Relaxed surfaces of Co2GaAl (P4/mmm)

Miller indices refer to the conventional cell with roughly a = 2.9 Å, c = 5.6 Å. A slab's termination, or an adsorbate's site, needn't be the most stable one. Unless it was free, the lattice is the bulk crystal's, which may come from another functional.

A (110) slab (5 Al, 10 Co and 5 Ga atoms), relaxed in r2SCAN:
20
Lattice="4.0558 0 0 0 5.5906 0 0 0 22.1315" pbc="T T F"
Ga 0 0 6.858
Co 2.028 1.387 7.021
Al 0 2.795 7.033
Co 2.028 4.203 7.022
Ga 2.028 0 9.015
Al 2.028 2.795 9.028
Co 0 1.384 9.075
Co 0 4.207 9.075
Ga 0 0 11.066
Co 2.028 1.393 11.066
Al 0 2.796 11.066
Co 2.028 4.199 11.066
Ga 2.028 0 13.116
Co 0 1.384 13.057
Al 2.028 2.795 13.103
Co 0 4.207 13.057
Co 2.028 1.387 15.11
Al 0 2.795 15.099
Co 2.028 4.203 15.11
Ga 0 0 15.273

A (110) slab with H added as an adsorbate (10 Al, 20 Co, 10 Ga and 1 H atoms), relaxed in r2SCAN with the first 24 atoms held:
41
Lattice="4.0558 5.5906 0 -4.0558 5.5906 0 0 0 22.1315" pbc="T T F"
Ga 0 0 5.608
Ga 0 5.59 5.608
Al 0 2.795 5.783
Co -2.028 4.203 5.772
Co 2.028 4.203 5.772
Co -2.028 6.978 5.771
Co 2.028 6.978 5.771
Al 0 8.386 5.783
Co 0 1.384 7.825
Al -2.028 2.795 7.778
Al 2.028 2.795 7.778
Co 0 4.207 7.825
Ga -2.028 5.591 7.765
Ga 2.028 5.591 7.765
Co 0 6.975 7.825
Co 0 9.797 7.825
Ga 0 0 9.816
Al 0 2.796 9.816
Co -2.028 4.199 9.816
Co 2.028 4.199 9.816
Ga 0 5.591 9.816
Co -2.028 6.983 9.816
Co 2.028 6.983 9.816
Al 0 8.386 9.816
Co -0.003 1.389 11.816
Co -0.003 4.202 11.816
Co 0.002 6.979 11.814
Al -2.027 8.386 11.842
Al 2.026 8.386 11.823
Co 0.002 9.794 11.814
Ga -2.028 5.588 11.858
Ga 2.028 5.594 11.858
Al 0.044 2.795 13.82
Al -0.035 8.386 13.823
Co -2.024 4.183 13.869
Co 2.034 4.227 13.853
Co -2.022 6.955 13.853
Co 2.032 6.998 13.868
Ga -4.051 5.589 14.032
Ga 0.005 5.592 14.033
H -1.719 2.795 14.746

A (110) slab with O added as an adsorbate (10 Al, 20 Co, 10 Ga and 1 O atoms), relaxed in r2SCAN with the first 24 atoms held:
41
Lattice="4.0558 5.5906 0 -4.0558 5.5906 0 0 0 22.1315" pbc="T T F"
Ga 0 0 5.608
Ga 0 5.59 5.608
Al 0 2.795 5.783
Co -2.028 4.203 5.772
Co 2.028 4.203 5.772
Co -2.028 6.978 5.771
Co 2.028 6.978 5.771
Al 0 8.386 5.783
Co 0 1.384 7.825
Al -2.028 2.795 7.778
Al 2.028 2.795 7.778
Co 0 4.207 7.825
Ga -2.028 5.591 7.765
Ga 2.028 5.591 7.765
Co 0 6.975 7.825
Co 0 9.797 7.825
Ga 0 0 9.816
Al 0 2.796 9.816
Co -2.028 4.199 9.816
Co 2.028 4.199 9.816
Ga 0 5.591 9.816
Co -2.028 6.983 9.816
Co 2.028 6.983 9.816
Al 0 8.386 9.816
Ga -2.027 5.567 11.849
Ga 2.029 5.615 11.848
Co -0.005 6.97 11.808
Al -2.024 8.386 11.826
Al 2.019 8.386 11.806
Co -0.005 9.802 11.808
Co -0.004 1.405 11.862
Co -0.004 4.186 11.862
Co 2.076 4.279 13.833
Co -1.98 6.903 13.834
Al -0.109 8.386 13.781
Al 0.202 2.796 13.938
Co -2.048 4.123 13.905
Co 2.009 7.058 13.905
Ga -4.022 5.584 13.999
Ga 0.034 5.598 13.999
O -1.244 2.795 14.971

A (110) slab with CH3 added as an adsorbate (10 Al, 1 C, 20 Co, 10 Ga and 3 H atoms), relaxed in r2SCAN with the first 24 atoms held:
44
Lattice="4.0558 5.5906 0 -4.0558 5.5906 0 0 0 22.1315" pbc="T T F"
Ga 0 0 5.608
Ga 0 5.59 5.608
Al 0 2.795 5.783
Co -2.028 4.203 5.772
Co 2.028 4.203 5.772
Co -2.028 6.978 5.771
Co 2.028 6.978 5.771
Al 0 8.386 5.783
Co 0 1.384 7.825
Al -2.028 2.795 7.778
Al 2.028 2.795 7.778
Co 0 4.207 7.825
Ga -2.028 5.591 7.765
Ga 2.028 5.591 7.765
Co 0 6.975 7.825
Co 0 9.797 7.825
Ga 0 0 9.816
Al 0 2.796 9.816
Co -2.028 4.199 9.816
Co 2.028 4.199 9.816
Ga 0 5.591 9.816
Co -2.028 6.983 9.816
Co 2.028 6.983 9.816
Al 0 8.386 9.816
Co 0.002 1.382 11.808
Al -2.021 2.796 11.828
Al 2.029 2.796 11.83
Co 0.002 4.209 11.808
Co 0.004 6.983 11.825
Co 0.003 9.789 11.825
Ga -2.027 5.57 11.866
Ga 2.029 5.612 11.866
Al 0.085 2.796 13.792
Co 2.033 4.235 13.825
Co -2.023 6.947 13.825
Al -0.052 8.386 13.84
Co -1.998 4.132 13.892
Co 2.057 7.05 13.891
Ga -4.051 5.593 13.99
Ga 0.005 5.588 13.99
C 1.442 8.385 15.467
H -2.061 3.682 15.844
H 1.997 7.5 15.845
H 0.489 8.385 16.017

A (110) slab with CH3 added as an adsorbate (10 Al, 1 C, 20 Co, 10 Ga and 3 H atoms, net moment 0.4 μB), relaxed in r2SCAN with the first 24 atoms held:
44
Lattice="4.0558 5.5906 0 -4.0558 5.5906 0 0 0 22.1315" pbc="T T F"
Ga 0 0 5.608
Ga 0 5.59 5.608
Al 0 2.795 5.783
Co -2.028 4.203 5.772
Co 2.028 4.203 5.772
Co -2.028 6.978 5.771
Co 2.028 6.978 5.771
Al 0 8.386 5.783
Co 0 1.384 7.825
Al -2.028 2.795 7.778
Al 2.028 2.795 7.778
Co 0 4.207 7.825
Ga -2.028 5.591 7.765
Ga 2.028 5.591 7.765
Co 0 6.975 7.825
Co 0 9.797 7.825
Ga 0 0 9.816
Al 0 2.796 9.816
Co -2.028 4.199 9.816
Co 2.028 4.199 9.816
Ga 0 5.591 9.816
Co -2.028 6.983 9.816
Co 2.028 6.983 9.816
Al 0 8.386 9.816
Co -0.001 1.38 11.814
Al -2.028 2.799 11.839
Al 2.028 2.795 11.825
Co 0 4.206 11.81
Co 0.001 6.971 11.814
Co 0 9.797 11.81
Ga -2.028 5.569 11.872
Ga 2.028 5.615 11.875
Al 0.077 2.797 13.78
Co 2.028 4.235 13.833
Co -2.028 6.943 13.843
Al -0.077 8.387 13.78
Co 2.028 7.062 13.937
Ga -0.004 0.008 14.008
Co -2.028 4.112 13.961
Ga 0.004 5.599 14.008
C -2.028 2.842 15.611
H 2.028 7.31 15.762
H -1.149 3.179 16.166
H 1.149 8.769 16.166

A (110) slab with N added as an adsorbate (10 Al, 20 Co, 10 Ga and 1 N atoms), relaxed in r2SCAN with the first 24 atoms held:
41
Lattice="4.0558 5.5906 0 -4.0558 5.5906 0 0 0 22.1315" pbc="T T F"
Ga 0 0 5.608
Ga 0 5.59 5.608
Al 0 2.795 5.783
Co -2.028 4.203 5.772
Co 2.028 4.203 5.772
Co -2.028 6.978 5.771
Co 2.028 6.978 5.771
Al 0 8.386 5.783
Co 0 1.384 7.825
Al -2.028 2.795 7.778
Al 2.028 2.795 7.778
Co 0 4.207 7.825
Ga -2.028 5.591 7.765
Ga 2.028 5.591 7.765
Co 0 6.975 7.825
Co 0 9.797 7.825
Ga 0 0 9.816
Al 0 2.796 9.816
Co -2.028 4.199 9.816
Co 2.028 4.199 9.816
Ga 0 5.591 9.816
Co -2.028 6.983 9.816
Co 2.028 6.983 9.816
Al 0 8.386 9.816
Ga -2.03 5.602 11.833
Ga 2.025 5.58 11.833
Co 0 6.975 11.817
Al -2.026 8.386 11.808
Al 2.024 8.386 11.833
Co 0 9.798 11.817
Co 0.003 1.395 11.872
Co 0.003 4.196 11.872
Co -2.083 4.281 13.838
Co 1.972 6.901 13.838
Al 0.079 8.386 13.813
Co 1.995 4.115 13.916
Co -2.061 7.067 13.917
Al -0.207 2.795 13.962
Ga -0.053 5.616 14.021
Ga 4.002 5.566 14.021
N 1.418 2.796 14.937
